Relaxed surfaces of Ti5Ge4 (Pnma)

Miller indices refer to the conventional cell with roughly a = 6.6 Å, b = 12.7 Å, c = 6.7 Å. A slab's termination, or an adsorbate's site, needn't be the most stable one. Unless it was free, the lattice is the bulk crystal's, which may come from another functional.

A (010) slab (16 Ge and 20 Ti atoms), relaxed in PBEsol:
36
Lattice="6.6028 0 0 0 6.6985 0 0 0 26.3979" pbc="T T F"
Ge 1.267 0.031 7.369
Ge 4.569 3.319 7.369
Ti 5.682 1.098 8.255
Ti 2.381 2.251 8.255
Ti 0.083 4.582 8.254
Ti 3.384 5.466 8.254
Ge 3.638 0.827 9.93
Ge 0.337 2.522 9.93
Ti 1.18 0.013 10.07
Ti 4.481 3.336 10.07
Ge 2.084 4.3 10.069
Ge 5.386 5.748 10.069
Ti 5.636 1.163 11.595
Ti 2.334 2.186 11.595
Ti 0.093 4.522 11.976
Ti 3.395 5.526 11.976
Ge 1.263 0.222 12.71
Ge 4.565 3.127 12.71
Ge 2.038 3.572 13.688
Ge 5.339 6.476 13.688
Ti 3.208 1.172 14.422
Ti 6.509 2.177 14.422
Ti 4.268 4.513 14.803
Ti 0.967 5.535 14.803
Ge 1.217 0.95 16.329
Ge 4.518 2.399 16.329
Ti 2.121 3.362 16.328
Ti 5.423 6.686 16.328
Ge 6.266 4.177 16.468
Ge 2.965 5.871 16.468
Ti 3.219 1.232 18.144
Ti 6.52 2.117 18.144
Ti 4.222 4.447 18.143
Ti 0.92 5.601 18.143
Ge 2.034 3.38 19.029
Ge 5.336 6.668 19.029

A (101) slab (48 Ge and 60 Ti atoms), relaxed in PBEsol:
108
Lattice="9.4057 0 0 0 12.7096 0 0 0 29.4131" pbc="T T F"
Ge 1.59 3.177 7.425
Ge 7.27 3.177 8.269
Ge 4.741 3.177 8.357
Ti 9.244 1.663 8.598
Ti 9.244 4.692 8.598
Ge 5.152 6.988 8.731
Ge 5.152 12.076 8.731
Ti 3.027 1.291 8.774
Ti 3.027 5.064 8.774
Ge 1.011 6.929 8.908
Ti 7.703 7.295 8.904
Ti 7.703 11.77 8.904
Ge 1.011 12.135 8.908
Ti 5.402 9.532 9.105
Ti 0.808 9.532 9.204
Ti 6.089 1.512 9.883
Ge 1.509 3.177 9.922
Ti 6.089 4.843 9.883
Ti 3.089 7.981 9.924
Ti 3.089 11.084 9.924
Ge 7.769 9.532 10.06
Ge 8.273 0.599 10.834
Ti 8.52 3.177 10.828
Ge 8.273 5.756 10.834
Ti 3.866 3.177 10.875
Ge 3.923 0.47 11.105
Ge 3.923 5.885 11.105
Ti 6.241 7.555 11.447
Ti 0.02 7.932 11.421
Ti 0.02 11.132 11.421
Ti 6.241 11.51 11.447
Ge 4.506 9.532 11.532
Ti 1.422 1.199 11.624
Ti 1.422 5.156 11.624
Ge 1.968 9.532 11.604
Ge 6.257 3.177 11.958
Ge 7.78 9.532 12.63
Ge 2.637 3.177 13.117
Ti 3.219 7.564 13.122
Ti 3.219 11.5 13.122
Ti 4.615 1.607 13.222
Ge 0.127 3.177 13.164
Ti 4.615 4.748 13.222
Ti 7.786 1.228 13.298
Ti 7.786 5.127 13.298
Ge 0.706 6.864 13.61
Ge 0.706 12.2 13.61
Ti 0.784 9.532 13.849
Ti 5.524 9.532 13.894
Ge 5.759 6.864 13.971
Ge 5.759 12.201 13.971
Ge 6.276 3.177 14.549
Ti 7.921 7.951 14.609
Ti 7.921 11.113 14.609
Ti 1.485 1.596 14.804
Ti 1.485 4.758 14.804
Ge 3.129 9.532 14.864
Ge 3.646 0.509 15.442
Ge 3.646 5.846 15.442
Ti 3.881 3.177 15.519
Ti 8.622 3.177 15.564
Ge 8.7 0.51 15.803
Ge 8.7 5.845 15.803
Ti 1.62 7.583 16.115
Ti 1.62 11.481 16.115
Ti 4.791 7.961 16.191
Ge 9.278 9.532 16.249
Ti 4.791 11.103 16.191
Ti 6.186 1.209 16.291
Ti 6.186 5.145 16.291
Ge 6.769 9.532 16.296
Ge 1.626 3.177 16.783
Ge 3.149 9.532 17.455
Ge 7.437 3.177 17.809
Ti 7.983 7.554 17.789
Ti 7.983 11.511 17.789
Ge 4.9 3.177 17.881
Ti 3.164 1.2 17.966
Ti 9.386 1.577 17.992
Ti 9.386 4.778 17.992
Ti 3.164 5.155 17.966
Ge 5.483 6.825 18.308
Ge 5.483 12.239 18.308
Ti 5.54 9.532 18.539
Ge 1.132 6.954 18.579
Ti 0.886 9.532 18.585
Ge 1.132 12.11 18.579
Ge 1.637 3.177 19.353
Ti 6.316 1.626 19.489
Ti 6.316 4.729 19.489
Ti 3.316 7.867 19.53
Ge 7.896 9.532 19.491
Ti 3.316 11.197 19.53
Ti 8.598 3.177 20.209
Ti 4.003 3.177 20.308
Ge 8.395 0.574 20.505
Ti 1.703 0.94 20.509
Ti 1.703 5.415 20.509
Ge 8.395 5.78 20.505
Ti 6.379 7.646 20.639
Ti 6.379 11.418 20.639
Ge 4.254 0.634 20.682
Ge 4.254 5.721 20.682
Ti 0.162 8.018 20.815
Ti 0.162 11.046 20.815
Ge 2.136 9.532 21.144
Ge 4.665 9.532 21.056
Ge 7.815 9.532 21.988

A (031) slab (48 Ge and 60 Ti atoms), relaxed in PBEsol:
108
Lattice="6.6028 0 0 0 23.7774 0 0 0 25.1223" pbc="T T F"
Ti 5.63 1.356 7.415
Ti 4.274 13.244 7.415
Ge 4.57 3.682 7.583
Ge 4.453 10.395 7.554
Ge 5.334 15.571 7.583
Ge 5.451 22.284 7.554
Ti 2.429 2.311 8.017
Ti 0.872 14.199 8.017
Ti 2.19 11.386 8.072
Ti 1.111 23.274 8.072
Ge 3.597 0.02 8.301
Ge 5.297 6.563 8.296
Ge 6.307 11.908 8.301
Ge 4.607 18.451 8.296
Ti 3.513 8.359 8.842
Ti 6.392 20.248 8.842
Ti 0.048 4.23 9.114
Ti 3.254 16.119 9.114
Ge 1.209 6.663 9.237
Ti 6.402 9.273 9.239
Ge 2.092 18.552 9.237
Ti 3.502 21.162 9.239
Ge 0.36 1.585 9.469
Ti 3.375 5.125 9.509
Ge 2.941 13.474 9.469
Ti 6.53 17.014 9.509
Ti 4.47 2.215 9.893
Ti 5.434 14.104 9.893
Ti 4.349 11.432 10.038
Ti 5.556 23.321 10.038
Ge 2.046 10.077 10.352
Ge 1.256 21.966 10.352
Ge 2.111 3.086 10.483
Ge 1.191 14.975 10.483
Ti 2.386 0.424 10.561
Ti 0.915 12.313 10.561
Ti 5.578 6.881 10.856
Ti 4.326 18.77 10.856
Ge 4.535 9.146 11.153
Ge 5.369 21.034 11.153
Ge 5.33 4.225 11.276
Ge 4.574 16.114 11.276
Ti 2.254 7.774 11.388
Ti 1.047 19.663 11.388
Ti 1.117 5.131 11.654
Ti 2.185 17.019 11.654
Ge 4.573 0.649 12.045
Ge 5.331 12.537 12.045
Ge 3.572 5.754 12.134
Ge 6.333 17.643 12.134
Ti 0.103 2.202 12.167
Ti 3.198 14.091 12.167
Ti 0.088 9.997 12.343
Ti 3.214 21.886 12.343
Ti 3.389 3.024 12.779
Ti 6.515 14.912 12.779
Ge 0.27 7.267 12.989
Ti 3.405 10.819 12.955
Ge 3.031 19.155 12.989
Ti 6.499 22.708 12.955
Ge 2.03 0.484 13.077
Ge 1.272 12.372 13.077
Ti 4.418 7.89 13.468
Ti 5.486 19.779 13.468
Ti 5.555 5.247 13.735
Ti 4.349 17.136 13.735
Ge 2.029 8.796 13.846
Ge 1.273 20.684 13.846
Ge 1.233 3.875 13.969
Ge 2.068 15.764 13.969
Ti 2.277 6.14 14.266
Ti 1.025 18.028 14.266
Ti 4.217 0.709 14.561
Ge 5.412 9.935 14.64
Ti 5.687 12.597 14.561
Ge 4.492 21.823 14.64
Ge 5.347 2.944 14.77
Ge 4.557 14.832 14.77
Ti 1.047 1.589 15.084
Ti 2.254 13.477 15.084
Ti 1.169 10.806 15.23
Ti 2.132 22.695 15.23
Ti 0.073 7.896 15.614
Ti 3.228 19.784 15.614
Ge 3.662 11.436 15.653
Ge 6.243 23.324 15.653
Ti 3.1 3.748 15.883
Ge 4.511 6.358 15.886
Ti 0.201 15.637 15.883
Ge 5.393 18.247 15.886
Ti 3.349 8.791 16.008
Ti 6.555 20.679 16.008
Ti 0.211 4.662 16.28
Ti 3.09 16.551 16.28
Ge 3.006 1.113 16.822
Ge 1.996 6.458 16.826
Ge 0.296 13.001 16.822
Ge 1.305 18.347 16.826
Ti 5.492 1.635 17.05
Ti 4.413 13.524 17.05
Ti 5.73 10.71 17.105
Ti 4.174 22.599 17.105
Ge 1.269 9.339 17.54
Ge 2.032 21.228 17.54
Ge 1.152 2.626 17.569
Ge 2.15 14.514 17.569
Ti 2.329 11.665 17.707
Ti 0.973 23.554 17.707

A (111) slab (48 Ge and 60 Ti atoms), relaxed in PBEsol:
108
Lattice="9.4057 0 0 4.6352 13.5516 0 0 0 28.7665" pbc="T T F"
Ge 2.504 6.604 7.281
Ge 9.437 6.722 7.391
Ti 4.323 8.1 8.107
Ti 7.724 8.398 8.431
Ti 10.66 4.592 8.508
Ge 3.554 3.479 8.602
Ge 6.102 6.32 8.597
Ti 4.645 1.29 8.696
Ge 8.488 3.2 8.873
Ge 7.609 13.029 8.949
Ge 9.817 10.211 8.959
Ti 1.494 1.754 9.096
Ge 5.619 10.051 9.134
Ti 12.343 10.47 9.27
Ti 10.776 7.824 9.371
Ti 3.765 5.878 9.565
Ti 8.426 5.9 9.609
Ti 6.052 3.892 9.835
Ti 10.02 12.53 10.129
Ti 5.401 12.566 10.243
Ti 7.718 10.768 10.387
Ti 7.874 1.207 10.524
Ge 3.537 8.32 10.567
Ge 10.897 5.601 10.779
Ge 8.574 8.367 10.853
Ge 5.363 1.539 11.008
Ti 6.07 7.508 11.068
Ge 12.383 12.239 11.104
Ti 3 3.251 11.247
Ti 9.238 3.659 11.34
Ti 3.165 0.168 11.462
Ge 0.974 1.388 11.491
Ti 10.895 9.816 11.702
Ge 4.732 5.146 11.835
Ge 7.276 5.185 11.812
Ti 4.669 10.237 11.792
Ge 9.169 11.669 12.446
Ti 9.248 6.594 12.488
Ge 6.616 11.679 12.512
Ti 3.019 6.932 12.69
Ti 6.12 3.109 12.873
Ti 4.618 13.139 13.042
Ti 6.256 0.01 13.126
Ge 8.291 1.884 13.108
Ge 10.912 4.644 13.152
Ti 7.873 9.302 13.295
Ge 3.904 1.724 13.35
Ge 5.364 8.474 13.483
Ge 12.388 11.248 13.494
Ti 6.087 6.082 13.929
Ge 10.42 8.33 13.858
Ti 1.406 2.226 14.15
Ti 3.846 4.315 14.119
Ti 8.521 4.341 14.077
Ti 5.424 10.868 14.648
Ti 7.864 12.957 14.617
Ti 10.155 10.843 14.689
Ti 3.184 9.102 14.837
Ge 8.256 6.853 14.909
Ge 6.288 3.936 15.272
Ge 3.906 6.709 15.284
Ge 5.366 13.459 15.416
Ti 10.803 5.882 15.472
Ti 7.785 1.621 15.641
Ge 7.764 10.539 15.614
Ti 4.653 2.044 15.725
Ge 10.385 13.299 15.659
Ti 12.555 12.075 15.893
Ti 6.251 8.252 16.077
Ge 2.654 3.504 16.254
Ge 9.507 3.514 16.32
Ti 9.428 8.589 16.278
Ge 4.538 10.038 16.932
Ti 4.602 4.946 16.974
Ge 11.4 9.999 16.955
Ti 7.781 5.367 17.064
Ge 3.661 0.244 17.276
Ti 1.47 1.464 17.304
Ti 9.438 11.524 17.427
Ti 6.27 11.933 17.519
Ge 6.293 2.945 17.662
Ti 3.2 7.676 17.699
Ge 8.678 0.093 17.758
Ge 10.102 6.816 17.914
Ge 7.779 9.582 17.987
Ti 6.167 0.424 18.242
Ge 5.733 6.864 18.199
Ti 1.553 4.416 18.38
Ti 3.869 2.617 18.524
Ti 8.656 2.653 18.638
Ti 12.624 11.291 18.931
Ti 5.505 9.306 19.202
Ti 10.25 9.284 19.157
Ti 7.9 7.359 19.396
Ti 6.333 4.713 19.496
Ge 3.651 5.132 19.632
Ti 7.776 13.43 19.67
Ge 1.662 2.155 19.817
Ge 8.859 4.972 19.807
Ge 10.188 11.984 19.893
Ti 9.396 0.341 20.07
Ge 3.168 8.863 20.169
Ge 5.716 11.704 20.165
Ti 10.952 6.785 20.335
Ti 8.016 10.591 20.259
Ti 4.948 7.084 20.66
Ge 9.239 8.461 21.376
Ge 6.766 8.579 21.486

A (121) slab (48 Ge and 60 Ti atoms), relaxed in PBEsol:
108
Lattice="9.4057 0 0 -0.1354 15.8109 0 0 0 25.5581" pbc="T T F"
Ge 7.582 14.543 7.099
Ti 9.285 0.607 7.542
Ge 7.253 6.265 7.59
Ge 3.505 9.622 7.558
Ge 4.803 6.298 7.733
Ge 8.53 9.807 7.748
Ti 6.093 8.699 7.875
Ti 6.319 0.965 8.02
Ge 8.357 2.825 7.963
Ti 7.625 12.115 7.969
Ge 3.89 2.388 8.155
Ti 6.046 3.893 8.155
Ti 0.571 13.856 8.237
Ti 5.409 13.897 8.382
Ti 9.153 7.537 8.621
Ge 1.488 5.577 8.735
Ge 2.961 13.168 8.898
Ti 1.444 10.688 8.978
Ti 3.096 7.699 9.146
Ti 4.689 11.108 9.136
Ti 1.427 2.875 9.246
Ti 3.143 15.789 9.211
Ti 8.533 4.908 9.512
Ti 3.802 4.818 9.553
Ge 0.775 0.245 9.758
Ti 7.822 14.617 9.769
Ti 6.129 6.574 10.016
Ge 9.152 12.33 10.159
Ge 5.629 15.758 10.224
Ge 6.585 12.355 10.256
Ti 7.804 1.794 10.433
Ge 5.32 8.961 10.373
Ti 7.799 9.826 10.374
Ge 6.307 4.137 10.626
Ge 0.952 8.686 10.568
Ti 4.609 2.166 10.652
Ge 2.952 11.644 11.028
Ge 8.294 7.058 11.12
Ti 4.565 13.603 11.149
Ti 1.478 13.988 11.334
Ge 0.104 3.522 11.511
Ge 2.667 3.542 11.508
Ti 1.414 5.991 11.465
Ge 3.924 6.806 11.476
Ti 3.113 9.207 11.769
Ge 3.514 15.807 11.875
Ti 1.488 1.258 11.978
Ge 8.559 15.563 12.041
Ti 0.725 10.911 12.077
Ti 5.387 10.969 12.077
Ti 4.655 4.702 12.548
Ge 6.308 2.634 12.647
Ti 7.856 12.973 12.616
Ti 7.804 5.053 12.801
Ti 6.237 7.961 12.757
Ti 6.185 0.041 12.942
Ge 7.733 10.38 12.911
Ti -0.02 8.311 13.01
Ti 8.654 2.045 13.481
Ti 3.91 2.103 13.481
Ge 5.346 13.261 13.517
Ti 3.147 11.756 13.58
Ge 0.985 13.018 13.683
Ti 1.523 3.807 13.79
Ge 4.531 9.492 14.047
Ge 0.711 6.208 14.082
Ti 3.221 7.022 14.093
Ge 1.968 9.472 14.051
Ti 3.022 14.837 14.224
Ge 5.747 5.956 14.438
Ti -0.065 15.221 14.41
Ge 1.683 1.37 14.53
Ge 7.734 8.877 14.932
Ti 0.026 10.848 14.907
Ge 3.683 4.328 14.99
Ti 6.237 11.22 15.125
Ti 6.242 3.188 15.184
Ge 8.721 4.053 15.185
Ge 7.456 0.658 15.302
Ge 8.277 13.067 15.334
Ge 4.889 0.684 15.399
Ti 7.912 6.44 15.542
Ge 3.86 12.769 15.8
Ti 6.083 14.207 15.789
Ti 5.508 8.106 16.047
Ti 0.833 8.196 16.006
Ti 3.208 10.139 16.312
Ti 1.356 13.035 16.347
Ti 9.352 1.906 16.422
Ti 1.54 5.315 16.412
Ti 3.191 2.326 16.58
Ge 1.539 15.656 16.66
Ge 3.147 7.437 16.823
Ti 4.888 5.477 16.937
Ti 8.497 14.927 17.176
Ti 3.929 14.969 17.321
Ti 7.995 9.121 17.404
Ge 0.745 10.626 17.403
Ti 7.722 12.049 17.538
Ti 6.416 0.899 17.589
Ge 5.684 10.189 17.595
Ti 7.948 4.315 17.683
Ge 5.51 3.207 17.811
Ge 9.238 6.715 17.825
Ge 1.13 3.391 18
Ge 6.788 6.749 17.968
Ti 4.755 12.407 18.016
Ge 6.323 14.282 18.459

A (021) slab (48 Ge and 60 Ti atoms), relaxed in PBEsol:
108
Lattice="6.6028 0 0 0 18.4666 0 0 0 27.636" pbc="T T F"
Ge 5.436 5.664 7.309
Ge 3.101 15.413 7.291
Ge 4.618 1.87 7.403
Ti 5.666 8.429 7.704
Ti 3.978 13.14 7.765
Ti 3.318 18.054 7.757
Ge 1.849 11.607 7.92
Ti 1.087 6.527 8.061
Ti 5.466 15.806 8.076
Ti 6.432 3.509 8.298
Ge 3.588 6.962 8.33
Ge 4.49 10.664 8.255
Ti 6.52 0.331 8.421
Ge 2.066 1.869 8.352
Ti 1.19 13.951 8.397
Ti 2.325 9.175 8.455
Ge 1.238 16.551 8.586
Ti 3.485 4.29 8.821
Ge 5.412 13.782 9.726
Ge 0.319 8.399 9.839
Ti 0.051 11.197 9.777
Ge 4.567 17.422 9.799
Ti 4.301 1.652 9.972
Ti 5.561 6.256 9.954
Ge 1.264 4.892 10.121
Ti 4.44 8.943 10.278
Ti 3.201 15.239 10.269
Ti 3.389 11.974 10.416
Ti 2.165 18.255 10.355
Ti 1.004 2.439 10.698
Ge 5.337 3.825 10.684
Ti 2.374 7.084 10.659
Ge 1.241 13.434 10.877
Ti 6.554 15.979 10.935
Ge 6.308 0.296 10.987
Ge 2.102 9.732 11.048
Ti 3.203 4.419 12.041
Ge 5.366 10.654 11.977
Ge 3.002 1.657 12.137
Ge 4.582 6.998 12.11
Ti 5.585 13.298 12.25
Ge 2.041 16.554 12.432
Ti 4.274 17.963 12.363
Ti 0.11 8.49 12.605
Ti 5.46 2.134 12.698
Ti 6.517 5.138 12.737
Ti 1.127 11.438 12.679
Ge 4.573 15.501 12.842
Ti 2.319 14.118 13.041
Ti 1.037 0.284 13.089
Ge 2.065 6.644 13.138
Ge 3.587 11.947 13.201
Ge 1.208 2.924 13.348
Ti 3.383 9.178 13.287
Ge 4.51 3.879 14.288
Ti 0.081 16.092 14.349
Ge 0.285 13.323 14.435
Ge 5.367 0.159 14.498
Ti 4.338 6.519 14.547
Ti 5.621 11.152 14.595
Ge 1.271 9.769 14.794
Ti 3.215 1.666 14.899
Ti 2.158 4.669 14.938
Ti 4.429 13.832 14.957
Ti 3.412 16.781 15.031
Ge 5.342 8.716 15.204
Ti 0.972 7.307 15.273
Ti 2.283 11.972 15.386
Ge 6.303 5.147 15.499
Ge 1.28 18.272 15.526
Ti 6.505 2.385 15.595
Ge 2.064 14.616 15.659
Ge 3.007 6.508 16.649
Ge 5.403 15.538 16.588
Ti 3.253 9.291 16.701
Ge 4.543 11.836 16.759
Ti 4.306 4.364 16.938
Ge 2.036 2.978 16.952
Ti 5.675 18.186 16.977
Ti 0.088 13.296 17.22
Ti 5.466 7.015 17.281
Ti 6.502 10.031 17.367
Ti 1.139 16.327 17.358
Ge 4.566 1.911 17.515
Ti 2.26 0.547 17.682
Ti 0.999 5.151 17.664
Ge 1.266 7.848 17.837
Ge 3.62 16.871 17.797
Ge 2.11 11.488 17.91
Ti 3.352 14.073 17.859
Ti 0.184 2.514 18.815
Ge 4.539 8.719 19.05
Ti 3.218 6.472 19.215
Ti 4.491 11.319 19.239
Ti 5.627 16.095 19.181
Ti 3.131 3.295 19.338
Ge 5.367 4.935 19.284
Ge 0.287 18.308 19.306
Ge 1.188 14.606 19.381
Ti 4.388 0.276 19.575
Ti 2.165 9.465 19.56
Ge 5.15 13.663 19.716
Ti 0.017 7.217 19.879
Ti 0.677 12.13 19.871
Ti 2.364 16.841 19.932
Ge 1.316 4.934 20.233
Ge 2.134 1.14 20.327
Ge 6.402 9.857 20.345
